Relaxed structures from a DFT study of a free-standing 3.99 nm thick (111) film of CoSi2 (Fm-3m); 39 atomic layers, both faces Si-terminated and cut 0.77 Å above the next Co layer

They can include metastable forms, forms that only their symmetry keeps from distorting, and reference structures, such as a clean host or a free molecule. Many lattices were held, and may come from another functional.

A film (13 Co and 26 Si atoms), relaxed in PBEsol:
39
Lattice="3.757 0 0 1.8785 3.2536 0 0 0 53.3" pbc="T T F"
Si 3.757 2.169 7.601
Co 1.878 1.085 8.248
Si 0 0 9.01
Si 1.878 1.085 10.539
Co 0 0 11.315
Si 3.757 2.169 12.06
Si 0 0 13.618
Co 3.757 2.169 14.369
Si 1.878 1.085 15.131
Si 3.757 2.169 16.67
Co 1.878 1.085 17.435
Si 0 0 18.209
Si 1.878 1.085 19.738
Co 0 0 20.512
Si 3.757 2.169 21.275
Si 0 0 22.818
Co 3.757 2.169 23.578
Si 1.878 1.085 24.348
Si 3.757 2.169 25.882
Co 1.878 1.085 26.65
Si 0 0 27.418
Si 1.878 1.085 28.952
Co 0 0 29.722
Si 3.757 2.169 30.482
Si 0 0 32.025
Co 3.757 2.169 32.788
Si 1.878 1.085 33.562
Si 3.757 2.169 35.091
Co 1.878 1.085 35.865
Si 0 0 36.63
Si 1.878 1.085 38.169
Co 0 0 38.931
Si 3.757 2.169 39.682
Si 0 0 41.24
Co 3.757 2.169 41.985
Si 1.878 1.085 42.761
Si 3.757 2.169 44.29
Co 1.878 1.085 45.052
Si 0 0 45.699

A film (13 Co and 26 Si atoms), relaxed in r2SCAN:
39
Lattice="3.757 0 0 1.8785 3.2536 0 0 0 53.3" pbc="T T F"
Si 3.757 2.169 7.595
Co 1.878 1.085 8.245
Si 0 0 9.015
Si 1.878 1.085 10.532
Co 0 0 11.315
Si 3.757 2.169 12.07
Si 0 0 13.617
Co 3.757 2.169 14.372
Si 1.878 1.085 15.133
Si 3.757 2.169 16.674
Co 1.878 1.085 17.435
Si 0 0 18.209
Si 1.878 1.085 19.739
Co 0 0 20.511
Si 3.757 2.169 21.275
Si 0 0 22.814
Co 3.757 2.169 23.579
Si 1.878 1.085 24.347
Si 3.757 2.169 25.883
Co 1.878 1.085 26.65
Si 0 0 27.417
Si 1.878 1.085 28.953
Co 0 0 29.721
Si 3.757 2.169 30.486
Si 0 0 32.025
Co 3.757 2.169 32.789
Si 1.878 1.085 33.561
Si 3.757 2.169 35.091
Co 1.878 1.085 35.865
Si 0 0 36.626
Si 1.878 1.085 38.167
Co 0 0 38.928
Si 3.757 2.169 39.683
Si 0 0 41.23
Co 3.757 2.169 41.985
Si 1.878 1.085 42.768
Si 3.757 2.169 44.285
Co 1.878 1.085 45.055
Si 0 0 45.705
